Relaxed structures: R-3m Ba3V2O8(01-12) on Fm-3m LaN(100)

2 cells of Ba3V2O8(01-12) on 6 of LaN(100), with [01-1-1] along [011]; the film is strained by −2.4% and −4.5% in the plane and +3.6% along its normal. The learned potential PET-MAD placed the film on the substrate, for up to three pairs of terminations. DFT then relaxed up to 6 Å on each side of the interface, with the rest of the substrate held and the rest of the film rigid, and the same atoms of each slab alone.

The interface (24 Ba, 54 La, 54 N, 64 O and 16 V atoms), relaxed in r2SCAN+rVV10:
212
Lattice="7.4812 0 0 0 11.2218 0 0 0 56" pbc="T T F"
La 0.002 0.002 7.096
La 3.743 0.002 7.096
La 0.002 3.743 7.096
La 3.743 3.743 7.096
La 0.002 7.484 7.096
La 3.743 7.484 7.096
N 1.864 1.858 7.189
N 5.604 1.858 7.189
N 1.864 5.598 7.189
N 5.604 5.598 7.189
N 1.864 9.339 7.189
N 5.604 9.339 7.189
N 3.737 0.003 9.541
N 7.477 0.003 9.541
N 3.737 3.743 9.541
N 7.477 3.743 9.541
N 3.737 7.484 9.541
N 7.477 7.484 9.541
La 1.873 1.87 9.622
La 5.614 1.87 9.622
La 1.873 5.611 9.622
La 5.614 5.611 9.622
La 1.873 9.352 9.622
La 5.614 9.352 9.622
La 0 0 12.217
La 3.741 0 12.217
N 1.87 1.87 12.217
N 5.611 1.87 12.217
La 0 3.741 12.217
La 3.741 3.741 12.217
N 1.87 5.611 12.217
N 5.611 5.611 12.217
La 0 7.481 12.217
La 3.741 7.481 12.217
N 1.87 9.351 12.217
N 5.611 9.351 12.217
N 0 0 14.862
N 3.741 0 14.862
La 1.87 1.87 14.862
La 5.611 1.87 14.862
N 0 3.741 14.862
N 3.741 3.741 14.862
La 1.87 5.611 14.862
La 5.611 5.611 14.862
N 0 7.481 14.862
N 3.741 7.481 14.862
La 1.87 9.351 14.862
La 5.611 9.351 14.862
La 0 0 17.507
La 3.741 0 17.507
N 1.87 1.87 17.507
N 5.611 1.87 17.507
La 0 3.741 17.507
La 3.741 3.741 17.507
N 1.87 5.611 17.507
N 5.611 5.611 17.507
La 0 7.481 17.507
La 3.741 7.481 17.507
N 1.87 9.351 17.507
N 5.611 9.351 17.507
N 0 0 20.152
N 3.741 0 20.152
La 1.87 1.87 20.152
La 5.611 1.87 20.152
N 0 3.741 20.152
N 3.741 3.741 20.152
La 1.87 5.611 20.152
La 5.611 5.611 20.152
N 0 7.481 20.152
N 3.741 7.481 20.152
La 1.87 9.351 20.152
La 5.611 9.351 20.152
La 0 0 22.797
La 3.741 0 22.797
N 1.87 1.87 22.797
N 5.611 1.87 22.797
La 0 3.741 22.797
La 3.741 3.741 22.797
N 1.87 5.611 22.797
N 5.611 5.611 22.797
La 0 7.481 22.797
La 3.741 7.481 22.797
N 1.87 9.351 22.797
N 5.611 9.351 22.797
N 7.473 7.44 25.411
La 1.842 9.317 25.371
La 5.683 9.312 25.399
N 7.464 0.08 25.53
La 1.848 1.912 25.472
La 5.65 1.895 25.493
N 3.781 3.74 25.525
N 7.451 3.768 25.488
La 1.848 5.599 25.485
La 5.693 5.594 25.533
N 3.729 7.524 25.507
N 3.735 11.219 25.5
N 1.667 9.4 27.737
N 5.619 9.382 27.784
La 3.744 11.072 27.834
N 1.741 1.97 27.922
N 1.749 5.625 27.938
La 3.762 7.564 27.917
La 3.802 3.691 28.036
La 0.027 11.21 28.016
N 5.355 1.712 28.109
N 5.451 5.718 28.177
La 0.101 7.61 28.227
La 0.225 3.802 28.383
O 3.559 8.595 30.295
O 3.519 3.669 30.582
O 0.835 8.135 30.718
Ba 4.198 1.077 30.831
Ba 4.515 6.177 30.826
O 0.77 3.778 31.134
V 2.224 9.006 31.253
O 2.036 10.734 31.309
V 2.316 3.706 31.802
O 5.447 10.735 32.556
O 5.63 2.246 32.657
O 5.586 7.85 32.657
Ba 0.368 0.828 32.819
O 2.554 2.286 32.767
O 2.64 5.099 32.761
O 5.756 5.118 32.773
Ba 0.46 6.593 32.791
O 2.51 8.362 32.836
V 5.771 9.327 33.464
V 5.899 3.641 33.595
O 7.371 9.446 34.032
O 7.424 3.503 34.302
Ba 4.18 6.526 34.526
Ba 4.182 0.888 34.607
O 4.705 9.337 34.82
O 4.731 3.645 34.853
O 1.586 0.784 35.216
O 1.591 6.472 35.235
Ba 2.155 3.687 35.449
Ba 2.083 9.248 35.438
O 6.361 0.867 35.877
O 6.372 6.514 35.854
V 0.44 0.864 36.513
V 0.44 6.475 36.513
O 3.656 2.211 37.193
O 3.627 5.066 37.228
O 3.656 7.822 37.193
O 3.627 10.677 37.228
Ba 5.884 3.655 37.349
Ba 5.884 9.266 37.349
O 0.667 2.256 37.478
O 0.621 5.113 37.514
O 0.667 7.866 37.478
O 0.621 10.724 37.514
V 3.844 0.849 38.193
V 3.844 6.46 38.193
O 5.389 0.908 38.87
O 5.389 6.519 38.87
Ba 2.16 3.665 39.26
Ba 2.16 9.276 39.26
O 2.715 0.814 39.487
O 2.715 6.425 39.487
O 7.032 3.698 39.888
O 7.032 9.309 39.888
Ba 0.107 0.854 40.12
Ba 0.107 6.465 40.12
O 4.356 3.628 40.517
O 4.356 9.239 40.517
V 5.906 3.67 41.186
V 5.906 9.281 41.186
O 1.611 2.261 41.9
O 1.64 5.017 41.866
O 1.611 7.872 41.9
O 1.64 10.627 41.866
Ba 3.868 0.85 42.021
Ba 3.868 6.461 42.021
O 6.087 2.308 42.186
O 6.132 5.061 42.151
O 6.087 7.918 42.186
O 6.132 10.672 42.151
V 1.828 3.654 42.865
V 1.828 9.265 42.865
O 3.377 3.653 43.526
O 3.377 9.264 43.526
Ba 0.13 0.858 43.954
Ba 0.13 6.469 43.954
O 0.684 3.674 44.149
O 0.684 9.284 44.149
O 5.013 0.846 44.595
O 5.013 6.457 44.595
Ba 5.576 3.662 44.804
Ba 5.576 9.273 44.804
O 2.342 0.855 45.196
O 2.342 6.466 45.196
V 3.886 0.855 45.896
V 3.886 6.466 45.896
Ba 1.846 3.656 46.535
Ba 1.846 9.267 46.535
O 7.082 2.286 46.689
O 7.091 5.044 46.692
O 7.082 7.897 46.689
O 7.091 10.655 46.692
O 4.118 2.297 46.771
O 4.113 5.028 46.78
O 4.118 7.908 46.771
O 4.113 10.639 46.78
V 7.387 0.861 47.644
V 7.387 6.472 47.644
O 1.508 0.872 48.095
O 1.508 6.483 48.095
Ba 5.59 3.67 48.438
Ba 5.59 9.281 48.438
O 6.316 0.851 48.963
O 6.316 6.462 48.963

The strained slab of R-3m Ba3V2O8(01-12) alone (24 Ba, 64 O and 16 V atoms), relaxed in r2SCAN+rVV10:
104
Lattice="7.4812 0 0 0 11.2218 0 0 0 32" pbc="T T F"
O 3.536 3.414 6.733
O 3.532 9.028 6.732
Ba 4.237 0.831 7.206
Ba 4.234 6.443 7.206
O 0.867 3.184 7.505
O 0.864 8.809 7.513
V 2.419 3.552 8.004
V 2.419 9.166 8.008
O 2.583 5.141 8.721
O 2.59 10.751 8.729
O 5.638 2.244 8.924
O 5.703 5.126 8.906
O 5.637 7.856 8.924
O 5.705 10.737 8.908
Ba 0.469 0.993 9.162
O 2.78 2.336 9.184
Ba 0.467 6.605 9.165
O 2.779 7.945 9.183
V 5.9 3.68 9.795
V 5.899 9.29 9.796
O 7.454 3.614 10.473
O 7.452 9.222 10.477
Ba 4.234 0.854 10.88
Ba 4.234 6.464 10.881
O 4.781 3.716 11.104
O 4.78 9.327 11.104
O 1.649 0.819 11.55
O 1.649 6.429 11.55
Ba 2.186 3.651 11.741
Ba 2.186 9.263 11.741
O 6.429 0.886 12.164
O 6.429 6.496 12.163
V 0.496 0.859 12.827
V 0.496 6.47 12.827
O 3.712 2.206 13.507
O 3.683 5.061 13.541
O 3.712 7.817 13.507
O 3.683 10.672 13.541
Ba 5.94 3.651 13.662
Ba 5.94 9.261 13.662
O 0.722 2.251 13.792
O 0.677 5.108 13.827
O 0.722 7.861 13.792
O 0.677 10.719 13.827
V 3.9 0.844 14.506
V 3.9 6.455 14.506
O 5.445 0.903 15.183
O 5.445 6.514 15.183
Ba 2.216 3.66 15.573
Ba 2.216 9.271 15.573
O 2.771 0.809 15.8
O 2.771 6.42 15.8
O 7.088 3.693 16.201
O 7.088 9.304 16.201
Ba 0.163 0.849 16.434
Ba 0.163 6.46 16.434
O 4.412 3.623 16.83
O 4.412 9.234 16.83
V 5.961 3.665 17.499
V 5.961 9.276 17.499
O 1.667 2.256 18.214
O 1.696 5.012 18.179
O 1.667 7.867 18.214
O 1.696 10.623 18.179
Ba 3.924 0.845 18.335
Ba 3.924 6.456 18.335
O 6.142 2.303 18.5
O 6.188 5.056 18.464
O 6.142 7.913 18.5
O 6.188 10.667 18.464
V 1.884 3.649 19.178
V 1.884 9.26 19.178
O 3.433 3.648 19.839
O 3.433 9.259 19.839
Ba 0.186 0.853 20.267
Ba 0.186 6.464 20.267
O 0.74 3.669 20.462
O 0.74 9.28 20.462
O 5.069 0.841 20.908
O 5.069 6.452 20.908
Ba 5.632 3.657 21.118
Ba 5.632 9.268 21.118
O 2.398 0.85 21.509
O 2.398 6.461 21.509
V 3.941 0.85 22.209
V 3.941 6.461 22.209
Ba 1.901 3.651 22.849
Ba 1.901 9.262 22.849
O 7.138 2.281 23.002
O 7.147 5.039 23.005
O 7.138 7.892 23.002
O 7.147 10.65 23.005
O 4.174 2.292 23.084
O 4.169 5.023 23.093
O 4.174 7.903 23.084
O 4.169 10.634 23.093
V 7.443 0.856 23.957
V 7.443 6.467 23.957
O 1.564 0.867 24.408
O 1.564 6.478 24.408
Ba 5.646 3.665 24.751
Ba 5.646 9.276 24.751
O 6.372 0.846 25.277
O 6.372 6.457 25.277
